Relaxed point defects in Ti4SnO10 (P-1)

Each is one defect in a periodic cell, named by the atoms that it adds and removes. Nearby atoms may have rearranged, and its site needn't be the most stable one. Unless it was free, the lattice is the bulk crystal's, which may come from another functional.

One O vacancy (O79Sn8Ti32, charge +2), loosely relaxed in r2SCAN:
119
Lattice="-9.2789 -5.5246 0.0195 -9.2848 5.525 -0.012 0.0073 2.6227 -12.6154" pbc="T T T"
Ti -6.96 -0.13 -12.594
Ti -11.612 5.39 -12.614
Ti -9.277 8.119 -12.611
Ti -13.988 2.653 -12.541
O -8.331 1.077 -11.951
O -12.963 1.075 -11.947
O -3.698 1.061 -11.913
O -8.318 6.587 -11.907
O -7.874 -1.693 -11.779
O -12.534 3.838 -11.824
O -7.877 3.829 -11.839
O -3.223 3.821 -11.824
O -10.725 -0.199 -10.853
O -14.848 2.59 -10.862
O -10.203 2.629 -10.915
O -5.553 2.607 -10.909
O -0.893 2.595 -10.886
O -10.741 5.322 -10.864
O -6.077 5.306 -10.873
O -6.105 -0.204 -10.827
Ti -11.569 -1.812 -10.109
Sn -13.826 0.924 -10.128
Sn -9.238 0.999 -10.141
Sn -4.611 0.989 -10.076
Ti -6.951 3.737 -10.107
Ti -11.618 3.751 -10.104
Sn -9.241 6.481 -10.081
Ti -7.011 -1.746 -10.048
O -12.933 -0.689 -9.258
O -12.451 2.185 -9.298
O -7.798 2.172 -9.307
O -3.133 2.177 -9.294
O -13.002 4.86 -9.266
O -8.319 4.855 -9.266
O -8.367 -0.642 -9.235
O -17.107 2.196 -9.215
O -10.593 -1.862 -8.297
O -6.057 -1.855 -8.258
O -14.742 0.846 -8.297
O -10.231 0.99 -8.308
O -5.994 3.645 -8.349
O -10.676 3.685 -8.336
O -10.181 6.417 -8.264
O -5.546 0.911 -8.244
Ti -9.435 -0.438 -7.591
Ti -15.98 1.932 -7.646
Ti -2.192 2.087 -7.556
Ti -9.283 4.79 -7.561
Ti -13.811 -0.805 -7.533
Ti -4.66 -0.653 -7.544
Ti -6.895 2.125 -7.538
Ti -11.667 2.203 -7.493
O -12.465 0.533 -6.814
O -7.875 0.498 -6.823
O -3.19 0.55 -6.802
O -17.139 0.607 -6.814
O -13.024 3.321 -6.779
O -8.356 3.313 -6.794
O -3.693 3.279 -6.769
O -10.089 -0.781 -5.874
O -14.813 -0.69 -5.851
O -10.632 -3.441 -5.795
O -5.541 -0.665 -5.817
O -15.383 2.129 -5.835
O -10.696 2.059 -5.824
O -6.078 2.065 -5.818
O -10.183 4.826 -5.848
Ti -16.331 0.547 -5.064
Ti -7.059 0.525 -5.059
Ti -2.405 0.518 -5.065
Ti -9.295 3.351 -5.074
Ti -4.672 3.356 -5.057
Ti -11.706 0.573 -5.035
Ti -13.995 3.383 -5.043
Ti -9.444 -2.19 -4.83
O -8.38 -3.784 -4.352
O -13.021 1.712 -4.372
O -8.369 1.709 -4.382
O -3.714 1.711 -4.379
O -12.526 -1.052 -4.274
O -7.903 -1.089 -4.317
O -3.249 -1.045 -4.276
O -7.894 4.494 -4.297
O -10.21 3.277 -3.362
O -5.563 3.27 -3.356
O -5.571 -2.243 -3.343
O -10.745 0.421 -3.334
O -6.129 0.429 -3.323
O -1.455 0.434 -3.316
O -15.397 0.45 -3.324
O -10.237 -2.27 -3.239
Sn -9.29 1.64 -2.557
Sn -4.643 1.617 -2.555
Sn -9.257 -3.951 -2.485
Ti -6.974 -1.108 -2.488
Sn -13.949 1.653 -2.527
Ti -11.585 4.401 -2.521
Ti -6.934 4.399 -2.521
Ti -11.694 -1.056 -2.444
O -12.458 -2.704 -1.751
O -7.803 -2.725 -1.753
O -12.451 2.819 -1.768
O -7.801 2.81 -1.773
O -17.608 -0.03 -1.68
O -13.016 0.025 -1.708
O -8.365 -0.004 -1.736
O -3.704 -0.003 -1.719
O -15.309 -1.207 -0.782
O -10.687 -1.198 -0.78
O -6.036 -1.214 -0.797
O -10.669 4.314 -0.791
O -10.195 -3.984 -0.673
O -5.561 1.549 -0.716
O -14.86 1.559 -0.695
O -10.215 1.561 -0.724
Ti -11.575 -2.762 -0.009
Ti -9.307 0.042 -0.004
Ti -4.632 0.007 -0.002
Ti -6.953 2.747 -0.018

One Ti vacancy (O80Sn8Ti31, charge -4), loosely relaxed in r2SCAN:
119
Lattice="-9.2789 -5.5246 0.0195 -9.2848 5.525 -0.012 0.0073 2.6227 -12.6154" pbc="T T T"
Ti -9.209 -2.847 -12.586
Ti -11.618 -0.157 -12.593
Ti -13.94 2.637 -12.595
Ti -9.304 2.569 -12.603
Ti -4.59 2.653 -12.593
Ti -6.983 5.351 -12.605
O -7.85 -1.713 -11.894
O -12.98 1.06 -11.909
O -8.34 1.062 -11.888
O -3.694 1.079 -11.915
O -3.255 3.837 -11.875
O -8.354 6.585 -11.925
O -12.522 3.842 -11.832
O -7.878 3.834 -11.825
O -10.746 -0.194 -10.86
O -6.048 -0.201 -10.904
O -14.836 2.612 -10.922
O -10.197 2.614 -10.881
O -5.562 2.624 -10.906
O -0.91 2.631 -10.917
O -10.75 5.345 -10.858
O -6.103 5.33 -10.865
Sn -13.914 0.995 -10.074
Sn -4.624 0.989 -10.079
Ti -6.963 3.746 -10.051
Ti -11.613 3.75 -10.078
Sn -9.275 6.523 -10.088
Ti -11.552 -1.745 -9.982
Ti -6.999 -1.711 -10.014
Sn -9.264 0.954 -10.01
O -8.271 -0.662 -9.436
O -12.974 -0.639 -9.27
O -17.064 2.157 -9.301
O -12.483 2.223 -9.308
O -7.788 2.191 -9.298
O -3.176 2.171 -9.308
O -13.001 4.878 -9.272
O -8.356 4.874 -9.281
O -10.716 -1.898 -8.365
O -6.009 3.703 -8.355
O -6.019 -1.854 -8.321
O -5.553 0.914 -8.256
O -10.255 1.049 -8.297
O -10.691 3.739 -8.346
O -10.183 6.455 -8.251
O -14.82 0.907 -8.239
Ti -11.481 2.055 -7.578
Ti -2.225 2.197 -7.564
Ti -4.602 -0.666 -7.49
Ti -13.971 -0.629 -7.523
Ti -6.93 2.045 -7.505
Ti -16.265 2.202 -7.518
Ti -9.282 4.849 -7.532
O -3.238 0.528 -6.788
O -12.514 0.559 -6.791
O -7.791 0.623 -6.776
O -13.02 3.333 -6.784
O -8.381 3.317 -6.796
O -3.705 3.323 -6.781
O -7.849 6.017 -6.812
O -8.285 -2.361 -6.694
O -14.829 -0.703 -5.819
O -5.567 -0.707 -5.817
O -15.299 2.027 -5.791
O -10.697 2.081 -5.786
O -6.02 2.098 -5.795
O -1.422 2.051 -5.807
O -10.197 4.822 -5.828
O -10.289 -0.709 -5.659
Ti -9.306 -2.145 -5.2
Ti -16.343 0.537 -5.058
Ti -11.586 0.458 -5.117
Ti -7.053 0.467 -5.121
Ti -2.392 0.504 -5.082
Ti -13.906 3.241 -5.111
Ti -9.288 3.285 -5.088
Ti -4.636 3.303 -5.121
O -13.001 1.723 -4.355
O -8.372 1.703 -4.354
O -3.715 1.707 -4.36
O -8.361 -3.828 -4.348
O -7.891 -1.049 -4.261
O -12.531 4.47 -4.286
O -7.892 4.455 -4.292
O -12.574 -1.045 -4.227
O -5.567 -2.254 -3.329
O -10.219 -2.245 -3.33
O -15.393 0.427 -3.306
O -6.112 0.44 -3.308
O -1.475 0.435 -3.313
O -10.785 0.464 -3.26
O -10.204 3.275 -3.342
O -5.579 3.27 -3.346
Sn -9.293 -3.867 -2.544
Ti -11.588 -1.134 -2.55
Ti -6.924 -1.127 -2.54
Sn -13.913 1.616 -2.547
Sn -9.29 1.624 -2.526
Sn -4.66 1.635 -2.543
Ti -11.577 4.403 -2.529
Ti -6.936 4.392 -2.534
O -7.812 -2.702 -1.751
O -12.455 2.814 -1.759
O -7.823 2.813 -1.756
O -12.46 -2.715 -1.742
O -17.652 0.001 -1.739
O -12.998 -0.01 -1.696
O -8.355 -0.002 -1.695
O -3.719 -0.001 -1.725
O -15.33 -1.208 -0.781
O -10.672 -1.208 -0.77
O -6.034 -1.207 -0.787
O -10.685 4.31 -0.806
O -10.212 -3.967 -0.702
O -14.847 1.56 -0.725
O -10.206 1.56 -0.685
O -5.584 1.555 -0.71
Ti -6.938 -2.731 -0.002
Ti -11.583 2.768 -0.016

One Sn vacancy (O80Sn7Ti32, charge -4), loosely relaxed in r2SCAN:
119
Lattice="-9.2789 -5.5246 0.0195 -9.2848 5.525 -0.012 0.0073 2.6227 -12.6154" pbc="T T T"
Ti -6.998 -0.072 -12.574
Ti -4.586 2.619 -12.604
Ti -13.949 2.682 -12.589
Ti -6.942 5.358 -12.579
Ti -11.554 -0.083 -12.524
Ti -9.283 2.504 -12.454
O -8.28 1.073 -11.993
O -12.979 1.075 -11.903
O -3.705 1.075 -11.915
O -8.356 6.588 -11.934
O -7.867 -1.709 -11.832
O -7.883 3.837 -11.838
O -3.255 3.816 -11.846
O -12.55 3.863 -11.837
O -10.788 -0.218 -10.867
O -6.072 -0.213 -10.857
O -14.84 2.611 -10.902
O -5.572 2.606 -10.905
O -0.903 2.629 -10.899
O -10.267 2.711 -10.945
O -6.105 5.331 -10.87
O -10.771 5.368 -10.857
Ti -11.543 -1.681 -10.096
Ti -7.02 -1.722 -10.075
Sn -13.92 0.985 -10.074
Sn -4.613 0.982 -10.072
Ti -11.54 3.684 -10.104
Ti -7.022 3.65 -10.081
Sn -9.267 6.508 -10.093
O -12.984 -0.648 -9.254
O -17.06 2.136 -9.303
O -12.467 2.186 -9.282
O -7.769 2.197 -9.277
O -3.168 2.174 -9.288
O -12.992 4.874 -9.266
O -8.369 4.856 -9.281
O -8.285 -0.75 -9.213
O -10.666 -1.854 -8.319
O -15.275 3.639 -8.332
O -10.673 3.685 -8.326
O -6.013 3.681 -8.335
O -10.19 6.44 -8.257
O -14.835 0.903 -8.237
O -10.237 0.903 -8.164
O -5.56 0.899 -8.25
Ti -9.26 -0.563 -7.709
Ti -6.949 2.051 -7.653
Ti -4.59 -0.76 -7.566
Ti -11.499 2.042 -7.572
Ti -2.266 2.115 -7.598
Ti -13.942 -0.693 -7.537
Ti -16.218 2.124 -7.535
Ti -9.271 4.803 -7.543
O -8.351 -2.225 -6.779
O -7.861 0.547 -6.788
O -3.217 0.546 -6.803
O -12.523 0.551 -6.779
O -13.008 3.32 -6.766
O -8.375 3.307 -6.782
O -3.726 3.318 -6.786
O -7.864 6.058 -6.821
O -10.698 -3.457 -5.796
O -14.843 -0.704 -5.82
O -10.21 -0.685 -5.811
O -5.553 -0.694 -5.823
O -15.344 2.059 -5.805
O -10.705 2.083 -5.777
O -6.049 2.066 -5.79
O -10.191 4.826 -5.834
Ti -9.277 -2.124 -5.142
Ti -11.653 0.516 -5.058
Ti -6.986 0.554 -5.074
Ti -2.37 0.567 -5.092
Ti -9.294 3.313 -5.068
Ti -4.681 3.313 -5.114
Ti -13.938 3.353 -5.055
Ti -16.328 0.547 -5.042
O -8.367 -3.821 -4.36
O -13.008 1.71 -4.363
O -3.72 1.71 -4.365
O -12.548 -1.053 -4.264
O -7.886 -1.048 -4.277
O -8.363 1.707 -4.349
O -12.533 4.475 -4.282
O -7.902 4.467 -4.287
O -10.211 -2.235 -3.351
O -5.575 3.28 -3.353
O -5.565 -2.249 -3.347
O -15.396 0.436 -3.316
O -10.763 0.449 -3.309
O -6.098 0.448 -3.321
O -1.467 0.441 -3.323
O -10.204 3.271 -3.333
Sn -9.298 -3.863 -2.541
Ti -11.613 -1.152 -2.519
Ti -6.99 -1.101 -2.496
Sn -13.93 1.634 -2.543
Sn -9.29 1.611 -2.507
Sn -4.644 1.651 -2.533
Ti -11.589 4.399 -2.535
Ti -6.954 4.385 -2.504
O -12.452 -2.701 -1.762
O -7.792 -2.719 -1.781
O -12.458 2.832 -1.771
O -7.815 2.823 -1.767
O -17.644 0.012 -1.726
O -12.993 0.004 -1.713
O -8.346 -0.004 -1.715
O -3.707 0.011 -1.724
O -15.324 -1.201 -0.783
O -10.67 -1.204 -0.787
O -6.01 -1.209 -0.814
O -10.684 4.335 -0.802
O -10.198 -3.96 -0.697
O -14.851 1.553 -0.722
O -10.218 1.57 -0.697
O -5.578 1.56 -0.712
Ti -9.276 -5.504 0.01
Ti -11.559 2.72 -0.015

One interstitial O atom (O81Sn8Ti32, charge -2), loosely relaxed in r2SCAN:
121
Lattice="-9.2789 -5.5246 0.0195 -9.2848 5.525 -0.012 0.0073 2.6227 -12.6154" pbc="T T T"
Ti -9.228 -2.857 -12.567
Ti -11.608 -0.17 -12.601
Ti -6.963 -0.187 -12.598
Ti -7 5.315 -12.606
O -8.351 1.049 -11.894
O -13.007 1.053 -11.89
O -3.69 1.063 -11.893
O -3.265 3.835 -11.883
O -8.353 6.585 -11.936
O -7.889 -1.694 -11.811
O -12.521 3.798 -11.826
O -7.896 3.829 -11.813
O -10.755 -0.201 -10.874
O -14.854 2.63 -10.906
O -10.208 2.594 -10.88
O -5.541 2.626 -10.887
O -0.932 2.61 -10.908
O -10.738 5.301 -10.88
O -6.132 5.335 -10.878
O -6.091 -0.196 -10.822
Ti -11.641 3.711 -10.166
Ti -11.696 -1.792 -10.08
Sn -9.269 0.948 -10.058
Sn -4.598 0.999 -10.051
Ti -6.983 3.72 -10.088
Sn -9.266 6.501 -10.102
Ti -6.858 -1.775 -9.999
Sn -13.975 1.01 -10.045
O -13.069 -0.653 -9.293
O -17.073 2.169 -9.29
O -12.459 2.168 -9.299
O -7.802 2.173 -9.319
O -3.118 2.182 -9.269
O -12.984 4.857 -9.273
O -8.358 4.867 -9.273
O -8.339 -0.684 -9.232
O -10.789 -1.659 -8.421
O -6.036 3.687 -8.353
O -10.655 3.633 -8.33
O -15.32 3.656 -8.323
O -10.27 6.355 -8.314
O -14.88 0.929 -8.197
O -10.189 0.891 -8.236
O -5.538 0.901 -8.235
Ti -11.497 2.067 -7.57
Ti -9.32 4.786 -7.56
Ti -9.18 -0.749 -7.492
Ti -13.965 -0.586 -7.525
Ti -4.489 -0.625 -7.49
Ti -6.853 2.135 -7.53
Ti -1.968 2.263 -7.503
Ti -16.438 2.275 -7.422
O -9.214 -2.744 -7.135
O -7.958 0.735 -6.87
O -12.51 0.539 -6.8
O -3.174 0.536 -6.813
O -12.995 3.304 -6.786
O -3.687 3.311 -6.793
O -8.338 3.359 -6.786
O -7.876 6.087 -6.807
O -7.729 -1.489 -6.284
O -14.849 -0.729 -5.825
O -10.209 -0.702 -5.815
O -5.449 -0.657 -5.784
O -6.045 2.034 -5.832
O -15.337 2.061 -5.816
O -10.697 2.056 -5.818
O -10.208 4.799 -5.838
O -1.524 2.043 -5.638
Ti -9.227 -2.274 -5.158
Ti -7.127 0.204 -5.2
Ti -4.636 3.169 -5.204
Ti -16.29 0.415 -5.087
Ti -2.379 0.438 -5.08
Ti -11.638 0.458 -5.069
Ti -13.939 3.217 -5.125
Ti -9.252 3.23 -5.094
O -8.347 -3.816 -4.378
O -8.37 1.649 -4.41
O -13.007 1.684 -4.365
O -3.767 1.653 -4.37
O -12.527 -1.073 -4.277
O -12.524 4.418 -4.259
O -7.902 4.46 -4.299
O -8.026 -1.045 -4.039
O -6.153 0.396 -3.361
O -10.194 3.245 -3.356
O -5.583 3.272 -3.366
O -10.225 -2.282 -3.346
O -5.577 -2.261 -3.342
O -15.403 0.433 -3.319
O -10.757 0.414 -3.313
O -1.465 0.409 -3.311
Ti -11.6 -1.214 -2.601
Sn -9.268 1.589 -2.561
Sn -4.707 1.613 -2.565
Ti -11.586 4.373 -2.568
Sn -9.273 -3.903 -2.545
Ti -6.91 -1.112 -2.486
Sn -13.941 1.629 -2.535
Ti -6.91 4.364 -2.518
O -12.485 -2.725 -1.759
O -12.463 2.804 -1.76
O -7.823 2.805 -1.776
O -7.812 -2.729 -1.721
O -17.638 -0.006 -1.708
O -13.004 -0.012 -1.72
O -3.739 -0.016 -1.733
O -8.325 0.017 -1.639
O -15.315 -1.227 -0.786
O -10.686 -1.221 -0.784
O -10.687 4.299 -0.796
O -10.221 -3.976 -0.708
O -6.028 -1.236 -0.742
O -14.857 1.541 -0.694
O -10.216 1.542 -0.718
O -5.611 1.52 -0.725
Ti -13.898 -0.06 -0.044
Ti -9.345 -0.074 -0.024
Ti -4.642 -0.039 -0.02
Ti -11.547 2.799 -0.038

One interstitial Ti atom (O80Sn8Ti33, charge +4), loosely relaxed in r2SCAN:
121
Lattice="-9.2789 -5.5246 0.0195 -9.2848 5.525 -0.012 0.0073 2.6227 -12.6154" pbc="T T T"
Ti -11.592 -0.144 -12.596
Ti -13.809 2.605 -12.601
Ti -9.693 2.643 -12.568
Ti -6.954 2.62 -12.606
Ti -11.608 5.371 -12.609
Ti -6.954 5.618 -12.576
O -12.957 1.057 -11.874
O -8.222 1.244 -11.935
O -8.346 6.651 -11.887
O -7.923 -1.691 -11.804
O -3.672 1.043 -11.829
O -12.487 3.819 -11.846
O -7.985 3.925 -11.778
O -3.218 3.855 -11.812
O -5.703 2.59 -11.066
O -10.679 -0.19 -10.867
O -6.12 -0.209 -10.876
O -14.838 2.624 -10.903
O -0.956 2.631 -10.896
O -10.718 5.309 -10.874
O -6.08 5.344 -10.859
O -10.254 2.576 -10.84
Sn -9.198 0.993 -10.071
Sn -4.711 1.029 -10.067
Sn -9.305 6.548 -10.066
Ti -6.903 -1.787 -10.031
Sn -13.894 1.014 -10.042
Ti -11.645 3.844 -9.976
Ti -11.512 -1.698 -9.939
Ti -6.958 3.922 -9.893
O -8.325 -0.643 -9.25
O -17.095 2.19 -9.277
O -12.451 2.22 -9.263
O -7.792 2.238 -9.283
O -3.225 2.232 -9.297
O -13.016 4.921 -9.282
O -12.956 -0.614 -9.237
O -8.35 4.938 -9.228
O -10.656 -1.862 -8.303
O -10.178 0.915 -8.257
O -15.299 3.668 -8.342
O -10.668 3.699 -8.333
O -5.995 3.673 -8.333
O -10.247 6.44 -8.254
O -14.848 0.901 -8.233
O -5.592 0.916 -8.242
Ti -16.198 2.066 -7.562
Ti -11.487 2.079 -7.586
Ti -2.372 2.069 -7.566
Ti -9.184 -0.688 -7.506
Ti -4.66 -0.67 -7.491
Ti -13.806 -0.621 -7.459
Ti -6.94 2.111 -7.548
Ti -9.321 4.921 -7.457
O -8.355 -2.21 -6.76
O -12.478 0.566 -6.786
O -7.864 0.561 -6.797
O -3.256 0.553 -6.802
O -12.997 3.332 -6.801
O -8.36 3.341 -6.784
O -3.726 3.323 -6.77
O -7.887 6.095 -6.803
O -14.84 -0.695 -5.822
O -10.191 -0.706 -5.832
O -5.558 -0.721 -5.817
O -15.315 2.05 -5.811
O -10.662 2.064 -5.801
O -6.054 2.058 -5.805
O -1.44 2.053 -5.817
O -10.207 4.813 -5.813
Ti -13.882 3.227 -5.158
Ti -9.389 -2.281 -5.122
Ti -6.979 0.5 -5.053
Ti -9.252 3.288 -5.114
Ti -4.737 3.302 -5.101
Ti -11.546 0.549 -5.03
Ti -2.426 0.536 -5.013
Ti -16.282 0.556 -5.036
O -8.348 -3.807 -4.35
O -12.956 1.704 -4.359
O -8.325 1.703 -4.359
O -7.923 -1.054 -4.269
O -12.539 -1.045 -4.278
O -3.74 1.704 -4.346
O -12.534 4.444 -4.279
O -7.902 4.475 -4.273
O -5.569 -2.318 -3.374
O -5.595 3.261 -3.352
O -10.238 -2.292 -3.344
O -15.388 0.427 -3.316
O -10.693 0.387 -3.306
O -6.124 0.381 -3.318
O -1.466 0.399 -3.34
O -10.185 3.222 -3.33
Ti -6.957 -1.301 -2.705
Ti -11.685 -1.216 -2.645
Ti -11.553 4.294 -2.634
Ti -7.013 4.4 -2.575
Sn -9.298 -3.92 -2.541
Sn -13.901 1.596 -2.548
Sn -9.206 1.589 -2.534
Sn -4.719 1.627 -2.531
O -3.658 0.045 -1.762
O -12.516 -2.716 -1.716
O -7.835 -2.725 -1.744
O -17.644 -0.008 -1.693
O -12.961 -0.011 -1.707
O -12.487 2.834 -1.739
O -7.798 2.827 -1.723
O -8.218 0.027 -1.534
O -5.929 -1.299 -0.832
O -15.27 -1.215 -0.779
O -10.699 -1.239 -0.788
O -10.249 1.574 -0.773
O -10.715 4.323 -0.769
O -10.24 -3.965 -0.711
O -5.692 1.373 -0.667
O -14.851 1.494 -0.724
Ti -6.968 -3.007 -0.023
Ti -4.224 -0.028 -0.036
Ti -0.123 -0.007 -0.016

One interstitial Sn atom (O80Sn9Ti32, charge +4), loosely relaxed in r2SCAN:
121
Lattice="-9.2789 -5.5246 0.0195 -9.2848 5.525 -0.012 0.0073 2.6227 -12.6154" pbc="T T T"
Ti -11.591 -0.142 -12.595
Ti -13.798 2.6 -12.599
Ti -9.749 2.649 -12.563
Sn -6.956 2.623 -12.609
Ti -11.607 5.371 -12.61
Ti -6.961 5.663 -12.555
O -12.973 1.039 -11.876
O -8.307 1.194 -11.946
O -12.474 3.807 -11.853
O -8.359 6.665 -11.882
O -7.913 -1.716 -11.801
O -3.66 1.03 -11.823
O -3.173 3.84 -11.813
O -8.028 3.983 -11.731
O -5.619 2.627 -11.022
O -10.692 -0.181 -10.857
O -6.138 -0.19 -10.889
O -14.826 2.638 -10.901
O -0.953 2.64 -10.887
O -10.715 5.31 -10.868
O -10.279 2.576 -10.825
O -6.092 5.371 -10.843
Sn -9.2 0.996 -10.069
Sn -4.71 1.03 -10.062
Sn -9.312 6.558 -10.057
Ti -6.901 -1.777 -10.028
Sn -13.892 1.024 -10.034
Ti -11.639 3.851 -9.967
Ti -11.511 -1.687 -9.931
Ti -6.954 3.955 -9.862
O -17.09 2.194 -9.282
O -12.449 2.22 -9.256
O -7.779 2.244 -9.299
O -3.213 2.228 -9.291
O -13.026 4.918 -9.287
O -12.969 -0.62 -9.241
O -8.324 -0.641 -9.248
O -8.35 4.954 -9.209
O -10.656 -1.854 -8.296
O -10.17 0.922 -8.252
O -15.301 3.67 -8.338
O -10.669 3.708 -8.328
O -6.003 3.679 -8.303
O -14.851 0.9 -8.231
O -5.596 0.915 -8.239
O -10.244 6.447 -8.244
Ti -16.203 2.067 -7.562
Ti -11.487 2.08 -7.583
Ti -2.38 2.074 -7.567
Ti -9.183 -0.688 -7.506
Ti -4.665 -0.665 -7.493
Ti -13.806 -0.618 -7.455
Ti -6.949 2.107 -7.549
Ti -9.327 4.927 -7.444
O -8.36 -2.216 -6.767
O -12.475 0.568 -6.794
O -7.862 0.558 -6.793
O -3.255 0.554 -6.805
O -12.993 3.333 -6.808
O -8.367 3.338 -6.787
O -3.726 3.324 -6.769
O -7.886 6.094 -6.798
O -14.836 -0.69 -5.815
O -10.191 -0.708 -5.833
O -5.55 -0.719 -5.815
O -15.315 2.05 -5.817
O -10.663 2.064 -5.797
O -6.055 2.06 -5.807
O -1.442 2.051 -5.809
O -10.21 4.812 -5.806
Ti -13.873 3.219 -5.171
Ti -9.387 -2.285 -5.125
Ti -6.969 0.507 -5.051
Ti -9.25 3.283 -5.113
Ti -4.735 3.303 -5.1
Ti -11.538 0.542 -5.03
Ti -2.427 0.536 -5.018
Ti -16.276 0.555 -5.036
O -8.345 -3.806 -4.353
O -12.958 1.695 -4.37
O -8.323 1.704 -4.361
O -3.748 1.696 -4.35
O -12.539 -1.054 -4.285
O -7.914 -1.062 -4.299
O -12.533 4.434 -4.284
O -7.901 4.474 -4.278
O -5.568 -2.336 -3.392
O -5.594 3.258 -3.354
O -10.225 -2.287 -3.341
O -15.393 0.423 -3.312
O -10.705 0.391 -3.313
O -6.136 0.374 -3.302
O -1.468 0.398 -3.347
O -10.175 3.224 -3.325
Ti -6.959 -1.336 -2.738
Ti -11.687 -1.226 -2.652
Sn -13.893 1.584 -2.557
Ti -11.56 4.289 -2.643
Ti -7.018 4.391 -2.579
Sn -9.301 -3.932 -2.55
Sn -9.208 1.586 -2.535
Sn -4.716 1.621 -2.531
O -7.823 -2.753 -1.76
O -3.634 0.044 -1.779
O -12.502 -2.725 -1.727
O -17.656 -0.023 -1.694
O -12.963 -0.021 -1.713
O -12.49 2.833 -1.744
O -7.781 2.807 -1.711
O -8.302 -0.011 -1.578
O -5.89 -1.359 -0.875
O -15.281 -1.191 -0.782
O -10.744 -1.224 -0.787
O -10.26 1.589 -0.779
O -10.732 4.337 -0.76
O -10.223 -3.946 -0.709
O -5.607 1.423 -0.655
O -14.842 1.48 -0.73
Ti -6.964 -3.048 -0.043
Ti -4.165 -0.028 -0.043
Ti -0.138 0.004 -0.014

One interstitial Sn atom (O80Sn9Ti32, charge +2), loosely relaxed in r2SCAN:
121
Lattice="-9.2789 -5.5246 0.0195 -9.2848 5.525 -0.012 0.0073 2.6227 -12.6154" pbc="T T T"
O -12.889 1.177 -12.171
O -7.952 -1.629 -11.863
O -8.42 1.052 -11.904
O -3.705 1.091 -11.897
O -7.947 3.768 -11.861
O -8.344 6.578 -11.936
O -12.499 3.881 -11.814
O -3.367 3.944 -11.764
O -14.949 2.863 -11.085
O -10.227 2.646 -10.917
O -0.842 2.62 -10.889
O -5.553 2.665 -10.856
O -6.307 5.255 -10.898
O -10.705 5.383 -10.865
O -10.838 -0.184 -10.829
Sn -13.601 -0.093 -10.765
O -6.193 -0.108 -10.833
Ti -7.197 -1.644 -10.222
Sn -9.361 1.01 -10.067
Sn -4.634 0.995 -10.062
Ti -7.043 3.677 -10.056
Ti -11.527 3.831 -10.113
Sn -9.195 6.502 -10.069
Ti -11.37 -1.883 -9.943
Sn -14.246 2.044 -9.39
O -7.859 2.137 -9.269
O -3.081 2.106 -9.293
O -17.006 2.187 -9.296
O -13.012 4.85 -9.289
O -8.44 -0.639 -9.248
O -12.275 2.284 -9.221
O -8.345 4.854 -9.238
O -12.901 -0.883 -9.045
O -15.173 3.538 -8.369
O -10.608 -1.903 -8.269
O -6.06 3.636 -8.339
O -10.604 3.745 -8.296
O -10.21 0.94 -8.202
O -5.565 0.895 -8.229
O -10.144 6.462 -8.236
O -14.945 0.805 -7.958
Ti -13.857 -0.615 -7.468
Ti -4.605 -0.606 -7.49
Ti -2.286 2.081 -7.507
Ti -6.903 2.179 -7.544
Ti -11.45 2.252 -7.469
Ti -9.281 4.89 -7.492
Ti -9.26 -0.539 -7.415
Ti -16.417 2.138 -7.378
O -3.197 0.52 -6.798
O -12.495 0.586 -6.778
O -7.877 0.551 -6.777
O -12.988 3.319 -6.773
O -8.346 3.33 -6.755
O -8.375 -2.159 -6.749
O -3.709 3.25 -6.735
O -7.916 6.102 -6.736
O -10.68 -3.462 -5.771
O -10.219 -0.685 -5.798
O -5.561 -0.681 -5.846
O -15.377 2.123 -5.757
O -6.057 2.066 -5.806
O -10.2 4.826 -5.804
O -14.855 -0.723 -5.735
O -10.663 2.082 -5.75
Ti -11.686 0.561 -5.067
Ti -14 3.287 -5.122
Ti -9.25 3.345 -5.06
Ti -4.67 3.276 -5.124
Ti -9.4 -2.251 -5.03
Ti -16.272 0.46 -4.97
Ti -2.397 0.486 -4.988
Ti -7.01 0.552 -5.029
O -13.022 1.74 -4.369
O -8.351 1.726 -4.358
O -3.724 1.692 -4.351
O -8.346 -3.79 -4.348
O -12.537 -1.04 -4.288
O -7.892 -1.022 -4.271
O -7.897 4.49 -4.259
O -3.255 -1.039 -4.246
O -10.208 -2.242 -3.337
O -5.568 -2.203 -3.337
O -10.769 0.446 -3.329
O -1.466 0.45 -3.305
O -15.399 0.46 -3.28
O -6.108 0.458 -3.313
O -10.219 3.296 -3.338
O -5.556 3.275 -3.325
Ti -11.695 -1.081 -2.599
Ti -7.005 -1.123 -2.61
Sn -9.331 1.635 -2.557
Ti -11.596 4.378 -2.551
Sn -9.257 -3.887 -2.538
Sn -4.64 1.642 -2.514
Sn -13.938 1.694 -2.543
Ti -6.874 4.371 -2.48
O -12.4 -2.719 -1.791
O -7.827 -2.666 -1.755
O -13.008 0.052 -1.774
O -12.454 2.85 -1.754
O -7.851 2.824 -1.795
O -17.62 0.007 -1.72
O -8.352 0.032 -1.735
O -3.705 0.021 -1.68
O -10.628 -1.199 -0.864
O -15.334 -1.213 -0.776
O -6.062 -1.153 -0.756
O -10.672 4.336 -0.794
O -10.194 -3.989 -0.711
O -14.861 1.641 -0.735
O -10.231 1.568 -0.717
O -5.575 1.599 -0.678
Ti -11.397 -2.703 -0.143
Ti -7.071 2.634 -0.061
Ti -9.279 5.4 -0.111
Ti -6.92 -2.69 -0.044
Ti -4.634 -0.074 -0.028
Ti -13.96 0.003 -0.026
Ti -9.251 -0.039 -0.036
Ti -11.598 2.704 -0.013
